Relaxed structures from a DFT study of gaseous Zn(SiCl3)Cl; name: chloro(trichlorosilyl)zinc

They can include metastable forms and fragments. An ion may have rearranged or come apart. Learned potentials proposed many of the starting structures.

The cation of Zn(SiCl3)Cl (4 Cl, 1 Si and 1 Zn atoms, charge +1, doublet), relaxed in ωB97X-D3(BJ):
6
pbc="F F F"
Zn 0.599 -0.681 1.246
Cl 0.209 2.283 -0.467
Si -0.411 0.433 -0.834
Cl 0.517 -0.553 -2.28
Cl -2.342 0.069 -0.589
Cl 1.428 -1.551 2.924

The anion of Zn(SiCl3)Cl (4 Cl, 1 Si and 1 Zn atoms, charge -1, doublet), relaxed in ωB97X-D3(BJ):
6
pbc="F F F"
Zn -0.037 -0.547 1.863
Cl -0.366 2.404 -0.483
Si -0.27 0.3 -0.444
Cl 1.048 -0.097 -2.042
Cl -2.125 -0.242 -1.282
Cl 1.751 -1.818 2.388
